Relaxed structures: P63/mmc ZrNi3(10-11) on R-3m B6As(01-12)

2 cells of ZrNi3(10-11) on 2 of B6As(01-12), with [1-210] along [01-1-1]; the film is strained by +1.2% and −1.6% in the plane and +0.4% along its normal. The learned potential PET-MAD placed the film on the substrate, for up to three pairs of terminations. DFT then relaxed up to 6 Å on each side of the interface, with the rest of the substrate held and the rest of the film rigid, and the same atoms of each slab alone.

The interface (20 As, 120 B, 48 Ni and 16 Zr atoms), relaxed in r2SCAN+rVV10:
204
Lattice="5.3108 0 0 0 12.26 0 0 0 44.8" pbc="T T F"
B 3.676 3.069 7.076
B 3.676 9.199 7.076
As 2.545 -0.001 7.24
B 5.069 2.263 7.181
B 5.069 3.874 7.183
As 2.545 6.129 7.24
B 5.069 8.393 7.181
B 5.069 10.004 7.183
B 3.617 1.594 7.934
B 3.618 4.538 7.937
B 3.617 7.724 7.934
B 3.618 10.668 7.937
B 0.916 3.068 8.257
B 0.916 9.198 8.257
B 2.628 3.066 8.44
B 2.628 9.196 8.44
B 5.209 1.631 8.749
B 5.209 7.761 8.749
B 5.207 4.504 8.752
B 5.207 10.634 8.752
As 0.968 0.002 9.09
As 0.968 6.133 9.09
B 3.733 2.108 9.66
B 5.227 3.066 9.748
B 3.731 4.021 9.663
B 3.733 8.238 9.66
B 5.227 9.196 9.748
B 3.731 10.151 9.663
B 1.864 0 10.867
B 3.347 0.954 10.935
B 3.347 5.176 10.935
B 1.864 6.13 10.867
B 3.347 7.084 10.935
B 3.347 11.306 10.935
As 0.895 3.064 11.489
As 0.895 9.194 11.489
B 1.884 1.383 11.9
B 1.884 4.747 11.9
B 1.884 7.513 11.9
B 1.884 10.877 11.9
B 4.444 0 12.152
B 4.444 6.13 12.152
B 0.883 0 12.395
B 0.883 6.13 12.395
B 3.443 1.383 12.647
B 3.443 4.747 12.647
B 3.443 7.513 12.647
B 3.443 10.877 12.647
As 4.429 3.065 13.069
As 4.429 9.195 13.069
B 1.979 0.95 13.621
B 1.979 5.18 13.621
B 1.979 7.08 13.621
B 1.979 11.31 13.621
B 3.48 0 13.685
B 3.48 6.13 13.685
B 0.074 3.065 14.82
B 0.074 9.195 14.82
B 1.575 2.115 14.884
B 1.575 4.014 14.884
B 1.575 8.245 14.884
B 1.575 10.145 14.884
As 4.436 0 15.436
As 4.436 6.13 15.436
B 0.111 1.682 15.858
B 0.111 4.448 15.858
B 0.111 7.812 15.858
B 0.111 10.578 15.858
B 2.671 3.065 16.11
B 2.671 9.195 16.11
B 4.42 3.065 16.353
B 4.42 9.195 16.353
B 1.67 1.682 16.606
B 1.67 4.448 16.606
B 1.67 7.812 16.606
B 1.67 10.578 16.606
As 2.656 0 17.027
As 2.656 6.13 17.027
B 0.206 2.115 17.579
B 1.707 3.065 17.643
B 0.206 4.014 17.579
B 0.206 8.245 17.579
B 1.707 9.195 17.643
B 0.206 10.145 17.579
B 3.612 0 18.778
B 5.113 0.95 18.842
B 5.113 5.18 18.842
B 3.612 6.13 18.778
B 5.113 7.08 18.842
B 5.113 11.31 18.842
As 2.663 3.065 19.394
As 2.663 9.195 19.394
B 3.649 1.383 19.816
B 3.649 4.747 19.816
B 3.649 7.513 19.816
B 3.649 10.877 19.816
B 0.898 0 20.069
B 0.898 6.13 20.069
B 2.647 0 20.311
B 2.647 6.13 20.311
B 5.208 1.383 20.564
B 5.208 4.747 20.564
B 5.208 7.513 20.564
B 5.208 10.877 20.564
As 0.891 3.07 20.983
As 0.882 9.195 20.963
B 3.75 0.953 21.544
B 3.751 7.077 21.539
B 3.748 11.311 21.541
B 5.244 0.001 21.594
B 3.752 5.18 21.553
B 5.248 6.127 21.594
B 1.849 3.083 22.731
B 1.838 9.196 22.694
B 3.351 2.109 22.836
B 3.339 8.238 22.802
B 3.338 10.141 22.802
B 3.357 4.028 22.856
As 0.904 0.006 23.316
As 0.914 6.12 23.312
B 1.867 1.689 23.748
B 1.86 7.805 23.712
B 1.862 10.59 23.727
B 1.882 4.461 23.793
B 4.393 9.193 24.023
B 4.412 3.061 24.072
B 0.838 3.077 24.214
B 0.818 9.2 24.174
B 3.412 7.791 24.528
B 3.411 10.58 24.543
B 3.427 1.659 24.558
B 3.426 4.439 24.623
As 4.513 12.186 25.049
As 4.553 6.103 25.066
B 1.868 2.183 25.418
B 1.871 8.328 25.385
B 1.871 10.074 25.407
B 1.87 3.962 25.505
B 3.392 9.197 25.618
B 3.471 3.046 25.732
Ni 0.709 0.927 26.547
Ni 3.272 1.154 26.594
Ni 0.632 7.322 26.61
Ni 3.257 7.354 26.591
Ni 0.541 4.882 26.885
Ni 3.322 4.877 26.867
Ni 0.734 10.862 26.946
Ni 3.215 10.874 26.875
Zr 1.877 2.852 27.935
Ni 4.538 2.911 27.863
Ni 1.923 8.994 28.043
Zr 4.611 8.962 28.064
Ni 1.985 0.159 28.458
Ni 4.542 6.314 28.473
Zr 4.615 0.266 28.614
Zr 1.89 6.34 28.59
Ni 0.445 4.375 29.486
Ni 3.346 4.379 29.503
Ni 0.742 10.531 29.529
Ni 3.173 10.523 29.533
Ni 0.501 1.989 30.087
Ni 3.337 1.98 30.078
Ni 0.708 8.099 30.13
Ni 3.156 8.093 30.115
Zr 4.578 6.08 31.115
Zr 1.932 12.237 31.116
Ni 4.584 0.047 31.204
Ni 1.924 6.16 31.211
Ni 4.577 3.481 31.562
Zr 1.926 3.563 31.633
Ni 1.933 9.626 31.582
Zr 4.582 9.693 31.633
Ni 0.501 1.554 32.648
Ni 3.35 1.555 32.648
Ni 0.695 7.685 32.648
Ni 3.156 7.683 32.648
Ni 0.704 5.242 33.232
Ni 3.147 5.243 33.233
Ni 0.491 11.373 33.233
Ni 3.359 11.372 33.232
Zr 4.581 3.228 34.22
Zr 1.925 9.358 34.22
Ni 1.925 3.306 34.297
Ni 4.58 9.436 34.297
Ni 4.582 0.63 34.737
Zr 1.926 0.72 34.711
Ni 1.926 6.76 34.737
Zr 4.582 6.85 34.711
Ni 0.687 4.83 35.763
Ni 3.163 4.828 35.762
Ni 0.508 10.958 35.762
Ni 3.342 10.96 35.763
Ni 0.618 2.352 36.371
Ni 3.232 2.352 36.372
Ni 0.577 8.482 36.372
Ni 3.274 8.482 36.371
Ni 1.927 0.459 37.226
Ni 4.583 6.588 37.226
Zr 4.582 0.321 37.38
Zr 1.927 6.451 37.38
Ni 1.925 3.864 37.645
Ni 4.581 9.994 37.645
Zr 4.581 4.102 37.786
Zr 1.926 10.232 37.786

The strained slab of P63/mmc ZrNi3(10-11) alone (48 Ni and 16 Zr atoms), relaxed in r2SCAN+rVV10:
64
Lattice="5.3108 0 0 0 12.26 0 0 0 25.6" pbc="T T F"
Ni 0.593 1.128 7.191
Ni 3.281 1.128 7.191
Ni 0.625 7.258 7.191
Ni 3.248 7.258 7.191
Ni 0.495 4.831 7.686
Ni 3.379 4.831 7.686
Ni 0.723 10.961 7.686
Ni 3.15 10.961 7.686
Zr 1.937 2.823 8.585
Ni 4.592 2.876 8.58
Ni 1.937 9.006 8.58
Zr 4.592 8.953 8.585
Ni 1.937 0.269 9.089
Ni 4.592 6.399 9.089
Zr 4.592 0.264 9.17
Zr 1.937 6.394 9.17
Ni 0.491 4.404 10.138
Ni 3.382 4.404 10.138
Ni 0.727 10.534 10.138
Ni 3.147 10.534 10.138
Ni 0.519 1.991 10.717
Ni 3.354 1.991 10.717
Ni 0.699 8.121 10.717
Ni 3.174 8.121 10.717
Zr 4.592 6.122 11.724
Zr 1.936 12.252 11.724
Ni 4.591 0.064 11.818
Ni 1.936 6.194 11.818
Ni 4.592 3.516 12.181
Zr 1.937 3.591 12.241
Ni 1.937 9.646 12.181
Zr 4.592 9.721 12.241
Ni 0.511 1.582 13.255
Ni 3.361 1.583 13.255
Ni 0.706 7.713 13.255
Ni 3.167 7.712 13.255
Ni 0.714 5.271 13.839
Ni 3.157 5.271 13.84
Ni 0.502 11.401 13.84
Ni 3.37 11.4 13.839
Zr 4.591 3.256 14.827
Zr 1.936 9.386 14.827
Ni 1.935 3.334 14.905
Ni 4.591 9.464 14.905
Zr 1.937 0.748 15.319
Ni 4.592 0.658 15.344
Ni 1.937 6.788 15.344
Zr 4.592 6.878 15.319
Ni 0.698 4.858 16.37
Ni 3.174 4.856 16.369
Ni 0.519 10.986 16.369
Ni 3.353 10.988 16.37
Ni 0.629 2.38 16.979
Ni 3.242 2.38 16.979
Ni 0.587 8.51 16.979
Ni 3.284 8.51 16.979
Ni 1.938 0.487 17.834
Ni 4.593 6.617 17.834
Zr 4.593 0.349 17.987
Zr 1.937 6.479 17.987
Ni 1.936 3.892 18.252
Ni 4.591 10.022 18.252
Zr 4.592 4.13 18.394
Zr 1.936 10.26 18.394

The interface (20 As, 120 B, 48 Ni and 16 Zr atoms), relaxed in r2SCAN+rVV10:
204
Lattice="5.3108 0 0 0 12.26 0 0 0 44.8" pbc="T T F"
B 3.676 3.069 6.863
B 3.676 9.199 6.863
As 2.545 -0.001 7.027
B 5.069 2.263 6.968
B 5.069 3.874 6.97
As 2.545 6.129 7.027
B 5.069 8.393 6.968
B 5.069 10.004 6.97
B 3.617 1.594 7.721
B 3.618 4.538 7.724
B 3.617 7.724 7.721
B 3.618 10.668 7.724
B 0.916 3.068 8.044
B 0.916 9.198 8.044
B 2.628 3.066 8.226
B 2.628 9.196 8.226
B 5.209 1.631 8.536
B 5.207 4.504 8.539
B 5.209 7.761 8.536
B 5.207 10.634 8.539
As 0.968 0.002 8.877
As 0.968 6.133 8.877
B 3.733 2.108 9.447
B 3.731 4.021 9.45
B 3.733 8.238 9.447
B 3.731 10.151 9.45
B 5.227 3.066 9.535
B 5.227 9.196 9.535
B 1.864 0 10.654
B 3.347 0.954 10.722
B 3.347 5.176 10.722
B 1.864 6.13 10.654
B 3.347 7.084 10.722
B 3.347 11.306 10.722
As 0.895 3.064 11.275
As 0.895 9.194 11.275
B 1.884 1.383 11.686
B 1.884 4.747 11.686
B 1.884 7.513 11.686
B 1.884 10.877 11.686
B 4.444 0 11.939
B 4.444 6.13 11.939
B 0.883 0 12.182
B 0.883 6.13 12.182
B 3.443 1.383 12.434
B 3.443 4.747 12.434
B 3.443 7.513 12.434
B 3.443 10.877 12.434
As 4.429 3.065 12.856
As 4.429 9.195 12.856
B 1.979 0.95 13.408
B 1.979 5.18 13.408
B 1.979 7.08 13.408
B 1.979 11.31 13.408
B 3.48 0 13.472
B 3.48 6.13 13.472
B 0.074 3.065 14.607
B 0.074 9.195 14.607
B 1.575 2.115 14.671
B 1.575 4.014 14.671
B 1.575 8.245 14.671
B 1.575 10.145 14.671
As 4.436 0 15.223
As 4.436 6.13 15.223
B 0.111 1.682 15.645
B 0.111 4.448 15.645
B 0.111 7.812 15.645
B 0.111 10.578 15.645
B 2.671 3.065 15.897
B 2.671 9.195 15.897
B 4.42 3.065 16.14
B 4.42 9.195 16.14
B 1.67 1.682 16.392
B 1.67 4.448 16.392
B 1.67 7.812 16.392
B 1.67 10.578 16.392
As 2.656 0 16.814
As 2.656 6.13 16.814
B 0.206 2.115 17.366
B 1.707 3.065 17.43
B 0.206 4.014 17.366
B 0.206 8.245 17.366
B 1.707 9.195 17.43
B 0.206 10.145 17.366
B 3.612 0 18.565
B 5.113 0.95 18.629
B 5.113 5.18 18.629
B 3.612 6.13 18.565
B 5.113 7.08 18.629
B 5.113 11.31 18.629
As 2.663 3.065 19.181
As 2.663 9.195 19.181
B 3.649 1.383 19.603
B 3.649 4.747 19.603
B 3.649 7.513 19.603
B 3.649 10.877 19.603
B 0.898 0 19.855
B 0.898 6.13 19.855
B 2.647 0 20.098
B 2.647 6.13 20.098
B 5.208 1.383 20.351
B 5.208 4.747 20.351
B 5.208 7.513 20.351
B 5.208 10.877 20.351
As 0.874 9.2 20.73
As 0.9 3.072 20.795
B 3.748 0.951 21.333
B 3.754 5.177 21.345
B 3.75 7.079 21.317
B 3.748 11.315 21.329
B 5.246 0.003 21.386
B 5.248 6.121 21.373
B 3.309 8.254 22.548
B 1.82 9.211 22.451
B 3.363 2.098 22.64
B 1.87 3.089 22.565
B 3.323 10.144 22.585
B 3.381 4.022 22.668
As 0.886 0.018 23.127
As 0.93 6.101 23.076
B 1.835 7.802 23.433
B 1.843 10.587 23.504
B 1.886 1.691 23.573
B 1.912 4.465 23.654
B 4.371 9.177 23.803
B 4.452 3.047 23.883
B 0.796 9.179 23.928
B 0.874 3.079 24.062
B 3.363 7.775 24.249
B 3.389 10.545 24.346
B 3.446 1.649 24.372
B 3.496 4.438 24.442
As 4.53 6.201 24.727
As 4.512 12.148 24.885
B 1.819 8.279 25.118
B 1.856 9.999 25.145
B 1.896 2.177 25.263
B 1.992 4.014 25.39
B 3.345 9.14 25.375
B 3.513 3.035 25.516
Ni 0.543 1.071 26.438
Ni 3.299 1.144 26.425
Ni 0.605 7.19 26.408
Ni 3.134 7.335 26.383
Zr 4.499 5.031 27.211
Ni 1.858 5.306 27.243
Zr 1.884 11.339 27.202
Ni 4.538 11.556 27.46
Ni 4.535 2.627 27.797
Zr 1.878 2.796 27.753
Ni 1.885 8.77 27.826
Zr 4.595 8.913 27.784
Ni 0.632 6.792 28.808
Ni 3.161 6.795 28.769
Ni 0.503 0.737 28.892
Ni 3.256 0.727 28.887
Ni 0.628 4.386 29.364
Ni 3.116 4.388 29.382
Ni 0.497 10.525 29.357
Ni 3.296 10.505 29.357
Zr 4.534 2.379 30.429
Zr 1.889 8.478 30.402
Ni 4.543 8.586 30.446
Ni 1.881 2.458 30.453
Ni 1.882 5.887 30.834
Zr 4.537 5.978 30.901
Ni 4.54 12.011 30.851
Zr 1.888 12.096 30.931
Ni 0.653 3.968 31.929
Ni 3.114 3.966 31.929
Ni 0.459 10.096 31.929
Ni 3.309 10.098 31.929
Ni 0.652 1.518 32.51
Ni 3.115 1.518 32.511
Ni 0.459 7.649 32.511
Ni 3.308 7.649 32.51
Zr 1.883 5.648 33.505
Zr 4.539 11.778 33.505
Ni 4.539 5.719 33.586
Ni 1.883 11.85 33.586
Ni 1.885 3.036 33.998
Zr 4.541 3.114 34.004
Zr 1.886 9.244 34.004
Ni 4.54 9.166 33.998
Ni 0.643 1.109 35.052
Ni 3.126 1.108 35.052
Ni 0.47 7.238 35.052
Ni 3.298 7.239 35.052
Ni 0.534 4.755 35.569
Ni 3.234 4.755 35.569
Ni 0.578 10.885 35.569
Ni 3.19 10.886 35.569
Ni 4.54 2.869 36.604
Ni 1.885 8.999 36.604
Zr 1.885 2.723 36.721
Zr 4.54 8.853 36.721
Ni 1.884 0.092 36.954
Ni 4.54 6.222 36.954
Zr 4.54 0.325 37.134
Zr 1.885 6.455 37.134
Ni 0.489 4.443 38.002
Ni 3.284 4.441 38.003
Ni 0.629 10.571 38.003
Ni 3.144 10.573 38.002

The strained slab of P63/mmc ZrNi3(10-11) alone (48 Ni and 16 Zr atoms), relaxed in r2SCAN+rVV10:
64
Lattice="5.3108 0 0 0 12.26 0 0 0 25.6" pbc="T T F"
Ni 0.46 1.082 7.03
Ni 3.327 1.082 7.03
Ni 0.672 7.212 7.03
Ni 3.115 7.212 7.03
Zr 4.549 5.179 7.833
Zr 1.893 11.309 7.833
Ni 1.893 5.388 8.042
Ni 4.549 11.518 8.043
Zr 1.893 2.788 8.303
Zr 4.549 8.918 8.303
Ni 4.549 2.687 8.413
Ni 1.893 8.817 8.413
Ni 0.529 0.751 9.434
Ni 3.258 0.751 9.434
Ni 0.602 6.881 9.434
Ni 3.184 6.881 9.434
Ni 0.644 4.401 9.955
Ni 3.142 4.401 9.955
Ni 0.487 10.531 9.955
Ni 3.3 10.531 9.955
Zr 4.549 2.408 11.014
Ni 1.893 2.482 11.012
Zr 1.893 8.538 11.014
Ni 4.548 8.612 11.012
Ni 1.893 5.926 11.409
Ni 4.549 12.056 11.409
Zr 4.549 6.003 11.502
Zr 1.893 12.133 11.502
Ni 0.663 4.003 12.511
Ni 3.124 4.001 12.511
Ni 0.468 10.131 12.511
Ni 3.318 10.132 12.511
Ni 0.662 1.553 13.091
Ni 3.124 1.553 13.092
Ni 0.469 7.683 13.092
Ni 3.317 7.683 13.091
Zr 1.893 5.682 14.087
Zr 4.548 11.812 14.087
Ni 4.548 5.754 14.168
Ni 1.893 11.884 14.168
Ni 1.895 3.07 14.58
Zr 4.55 3.148 14.586
Ni 4.55 9.2 14.58
Zr 1.895 9.278 14.586
Ni 0.652 1.143 15.634
Ni 3.135 1.142 15.634
Ni 0.48 7.272 15.634
Ni 3.308 7.273 15.634
Ni 0.544 4.79 16.151
Ni 3.243 4.789 16.151
Ni 0.588 10.919 16.151
Ni 3.199 10.92 16.151
Ni 4.55 2.903 17.186
Ni 1.894 9.033 17.186
Zr 1.894 2.757 17.303
Zr 4.55 8.887 17.303
Ni 1.894 0.126 17.536
Ni 4.549 6.256 17.536
Zr 4.55 0.359 17.716
Zr 1.894 6.489 17.716
Ni 0.498 4.478 18.584
Ni 3.294 4.476 18.585
Ni 0.639 10.606 18.585
Ni 3.153 10.608 18.584

The interface (20 As, 120 B, 48 Ni and 16 Zr atoms), relaxed in r2SCAN+rVV10:
204
Lattice="5.3108 0 0 0 12.26 0 0 0 44.8" pbc="T T F"
B 3.676 3.069 6.835
B 3.676 9.199 6.835
B 5.069 2.263 6.939
B 5.069 3.874 6.942
B 5.069 8.393 6.939
B 5.069 10.004 6.942
As 2.545 -0.001 6.999
As 2.545 6.129 6.999
B 3.617 1.594 7.692
B 3.618 4.538 7.696
B 3.617 7.724 7.692
B 3.618 10.668 7.696
B 0.916 3.068 8.016
B 0.916 9.198 8.016
B 2.628 3.066 8.198
B 2.628 9.196 8.198
B 5.209 1.631 8.508
B 5.207 4.504 8.511
B 5.209 7.761 8.508
B 5.207 10.634 8.511
As 0.968 0.002 8.848
As 0.968 6.133 8.848
B 3.733 2.108 9.418
B 3.731 4.021 9.421
B 3.733 8.238 9.418
B 3.731 10.151 9.421
B 5.227 3.066 9.506
B 5.227 9.196 9.506
B 1.864 0 10.625
B 1.864 6.13 10.625
B 3.347 0.954 10.693
B 3.347 5.176 10.693
B 3.347 7.084 10.693
B 3.347 11.306 10.693
As 0.895 3.064 11.247
As 0.895 9.194 11.247
B 1.884 1.383 11.658
B 1.884 4.747 11.658
B 1.884 7.513 11.658
B 1.884 10.877 11.658
B 4.444 0 11.911
B 4.444 6.13 11.911
B 0.883 0 12.153
B 0.883 6.13 12.153
B 3.443 1.383 12.406
B 3.443 4.747 12.406
B 3.443 7.513 12.406
B 3.443 10.877 12.406
As 4.429 3.065 12.828
As 4.429 9.195 12.828
B 3.48 0 13.444
B 1.979 0.95 13.379
B 1.979 5.18 13.379
B 3.48 6.13 13.444
B 1.979 7.08 13.379
B 1.979 11.31 13.379
B 1.575 2.115 14.643
B 0.074 3.065 14.578
B 1.575 4.014 14.643
B 1.575 8.245 14.643
B 0.074 9.195 14.578
B 1.575 10.145 14.643
As 4.436 0 15.194
As 4.436 6.13 15.194
B 0.111 1.682 15.616
B 0.111 4.448 15.616
B 0.111 7.812 15.616
B 0.111 10.578 15.616
B 2.671 3.065 15.869
B 2.671 9.195 15.869
B 4.42 3.065 16.111
B 4.42 9.195 16.111
B 1.67 1.682 16.364
B 1.67 4.448 16.364
B 1.67 7.812 16.364
B 1.67 10.578 16.364
As 2.656 0 16.786
As 2.656 6.13 16.786
B 0.206 2.115 17.338
B 0.206 4.014 17.338
B 0.206 8.245 17.338
B 0.206 10.145 17.338
B 1.707 3.065 17.402
B 1.707 9.195 17.402
B 3.612 0 18.536
B 3.612 6.13 18.536
B 5.113 0.95 18.601
B 5.113 5.18 18.601
B 5.113 7.08 18.601
B 5.113 11.31 18.601
As 2.663 3.065 19.152
As 2.663 9.195 19.152
B 3.649 1.383 19.574
B 3.649 4.747 19.574
B 3.649 7.513 19.574
B 3.649 10.877 19.574
B 0.898 0 19.827
B 0.898 6.13 19.827
B 2.647 0 20.07
B 2.647 6.13 20.07
B 5.208 1.383 20.322
B 5.208 4.747 20.322
B 5.208 7.513 20.322
B 5.208 10.877 20.322
As 0.889 3.063 20.738
As 0.884 9.195 20.731
B 3.748 0.947 21.312
B 3.753 5.179 21.279
B 5.238 6.132 21.344
B 3.745 7.081 21.284
B 3.746 11.315 21.31
B 5.243 0.002 21.372
B 1.865 3.07 22.478
B 3.363 4.029 22.54
B 1.841 9.192 22.473
B 3.349 2.103 22.607
B 3.339 8.231 22.551
B 3.332 10.162 22.602
As 0.866 0.01 23.143
As 0.863 6.137 23.073
B 1.905 4.509 23.44
B 1.876 7.769 23.474
B 1.845 10.579 23.524
B 1.874 1.691 23.56
B 4.435 3.105 23.812
B 4.404 9.17 23.798
B 0.876 3.13 23.976
B 0.837 9.154 23.959
B 3.458 4.536 24.239
B 3.427 7.753 24.258
B 3.425 1.702 24.399
B 3.393 10.58 24.368
As 4.549 6.153 24.87
As 4.547 0.021 24.976
B 2.008 4.051 25.099
B 1.863 2.267 25.227
B 1.958 8.259 25.15
B 1.796 10.028 25.185
B 3.477 3.185 25.331
B 3.443 9.1 25.326
Ni 0.68 1.32 26.703
Zr 0.29 4.059 26.781
Ni 0.651 11.006 26.755
Ni 2.943 4.596 26.855
Ni 2.905 7.944 27.017
Zr 0.27 8.204 27.048
Zr 3.205 10.736 27.02
Zr 3.143 1.929 27.387
Ni 1.718 6.152 28.189
Ni 4.293 6.164 28.203
Ni 4.627 0.036 28.372
Ni 1.772 0.038 28.484
Ni 1.638 9.853 28.837
Ni 1.86 3.777 28.908
Ni 4.215 3.795 28.921
Ni 4.601 9.859 28.905
Zr 0.447 1.804 29.846
Zr 3.082 7.834 29.796
Ni 0.43 7.897 29.825
Ni 3.105 1.81 29.973
Ni 3.058 5.311 30.375
Zr 0.408 5.355 30.381
Ni 0.478 11.399 30.392
Zr 3.136 11.406 30.47
Ni 1.85 3.338 31.407
Ni 4.331 3.335 31.409
Ni 1.667 9.408 31.367
Ni 4.539 9.404 31.383
Ni 1.866 0.878 31.982
Ni 4.328 0.878 31.983
Ni 1.673 7.008 31.983
Ni 4.522 7.008 31.982
Zr 3.097 4.999 32.998
Zr 0.441 11.129 32.998
Ni 0.441 5.071 33.058
Ni 3.096 11.201 33.058
Ni 3.098 2.394 33.413
Ni 0.442 8.524 33.413
Zr 0.444 2.474 33.511
Zr 3.099 8.604 33.511
Ni 1.861 0.463 34.516
Ni 4.332 0.462 34.516
Ni 1.677 6.592 34.516
Ni 4.517 6.593 34.516
Ni 1.654 4.188 35.089
Ni 4.539 4.187 35.088
Ni 1.883 10.317 35.088
Ni 4.309 10.318 35.089
Ni 0.44 2.211 36.146
Zr 3.096 2.195 36.056
Zr 0.44 8.325 36.056
Ni 3.096 8.341 36.146
Ni 0.443 5.687 36.643
Ni 3.098 11.817 36.643
Zr 3.1 5.745 36.669
Zr 0.444 11.875 36.669
Ni 1.667 3.728 37.572
Ni 4.527 3.727 37.57
Ni 1.871 9.857 37.57
Ni 4.323 9.858 37.572
Ni 1.829 1.302 38.03
Ni 4.367 1.302 38.029
Ni 1.712 7.433 38.029
Ni 4.485 7.432 38.03

The strained slab of P63/mmc ZrNi3(10-11) alone (48 Ni and 16 Zr atoms), relaxed in r2SCAN+rVV10:
64
Lattice="5.3108 0 0 0 12.26 0 0 0 25.6" pbc="T T F"
Zr 0.449 4.55 7.18
Zr 3.105 10.68 7.18
Ni 3.105 4.701 7.289
Ni 0.45 10.831 7.289
Zr 3.105 2.157 7.619
Zr 0.45 8.287 7.619
Ni 0.449 2.023 7.784
Ni 3.105 8.153 7.784
Ni 1.728 0.109 8.606
Ni 4.482 0.109 8.605
Ni 1.826 6.239 8.605
Ni 4.383 6.239 8.606
Ni 1.849 3.774 9.212
Ni 4.36 3.775 9.212
Ni 1.704 9.905 9.212
Ni 4.505 9.905 9.212
Ni 3.104 1.852 10.239
Ni 0.449 7.982 10.239
Zr 0.448 1.755 10.292
Zr 3.104 7.885 10.292
Ni 3.104 5.286 10.674
Ni 0.449 11.416 10.674
Zr 0.449 5.379 10.759
Zr 3.105 11.509 10.759
Ni 1.877 3.364 11.753
Ni 4.332 3.364 11.753
Ni 1.677 9.494 11.753
Ni 4.532 9.494 11.753
Ni 1.873 0.915 12.346
Ni 4.335 0.915 12.347
Ni 1.679 7.045 12.347
Ni 4.528 7.045 12.346
Zr 3.103 5.036 13.361
Ni 0.447 5.108 13.421
Zr 0.448 11.166 13.361
Ni 3.103 11.238 13.421
Ni 3.104 2.431 13.777
Ni 0.449 8.561 13.777
Zr 0.45 2.511 13.874
Zr 3.106 8.641 13.874
Ni 1.868 0.5 14.879
Ni 4.339 0.499 14.88
Ni 1.683 6.629 14.88
Ni 4.523 6.63 14.879
Ni 1.66 4.225 15.453
Ni 4.545 4.224 15.451
Ni 1.89 10.354 15.451
Ni 4.316 10.355 15.453
Zr 3.102 2.232 16.419
Zr 0.447 8.362 16.419
Ni 0.447 2.248 16.51
Ni 3.102 8.378 16.51
Ni 0.449 5.724 17.007
Zr 3.106 5.782 17.032
Zr 0.451 11.912 17.032
Ni 3.104 11.854 17.007
Ni 1.674 3.765 17.936
Ni 4.533 3.764 17.934
Ni 1.878 9.895 17.934
Ni 4.329 9.895 17.936
Ni 1.836 1.339 18.394
Ni 4.373 1.34 18.393
Ni 1.718 7.47 18.393
Ni 4.491 7.469 18.394
